Relaxed crystal structures

HoMgNi (Cmcm), relaxed in r2SCAN:
{"group": "Cmcm", "cell": {"a": 3.605, "b": 17.65, "c": 3.904}, "sites": [["Ho", "4c", 0, 0.0862, 0.25], ["Mg", "4c", 0, 0.2972, 0.25], ["Ni", "4c", 0, 0.4575, 0.25]]}

HoMgNi (P-62m), relaxed in r2SCAN:
{"group": "P-62m", "cell": {"a": 7.231, "c": 3.883}, "sites": [["Ho", "3g", 0.5867, 0, 0.5], ["Mg", "3f", 0.2421, 0, 0], ["Ni", "2c", "1/3", "2/3", 0], ["Ni", "1b", 0, 0, 0.5]]}

HoMgCu (P-62m), relaxed in r2SCAN:
{"group": "P-62m", "cell": {"a": 7.38, "c": 3.971}, "sites": [["Ho", "3g", 0.5855, 0, 0.5], ["Mg", "3f", 0.242, 0, 0], ["Cu", "2c", "1/3", "2/3", 0], ["Cu", "1b", 0, 0, 0.5]]}

HoMgNi (P-62m), relaxed in PBEsol:
{"group": "P-62m", "cell": {"a": 7.169, "c": 3.849}, "sites": [["Ho", "3g", 0.5871, 0, 0.5], ["Mg", "3f", 0.2437, 0, 0], ["Ni", "2c", "1/3", "2/3", 0], ["Ni", "1b", 0, 0, 0.5]]}

ScMgNi (P-62m), relaxed in r2SCAN:
{"group": "P-62m", "cell": {"a": 6.989, "c": 3.726}, "sites": [["Sc", "3g", 0.59, 0, 0.5], ["Mg", "3f", 0.2505, 0, 0], ["Ni", "2c", "1/3", "2/3", 0], ["Ni", "1b", 0, 0, 0.5]]}

NiPtSi (Pnma), relaxed in r2SCAN:
{"group": "Pnma", "cell": {"a": 5.336, "b": 3.864, "c": 7.401}, "sites": [["Ni", "4c", 0.0291, 0.25, 0.6916], ["Pt", "4c", 0.1718, 0.25, 0.0686], ["Si", "4c", 0.2061, 0.25, 0.3902]]}

NiPtSi (F-43m), relaxed in r2SCAN:
{"group": "F-43m", "cell": {"a": 5.497}, "sites": [["Ni", "4a", 0, 0, 0], ["Pt", "4b", 0.5, 0.5, 0.5], ["Si", "4c", 0.25, 0.25, 0.25]]}
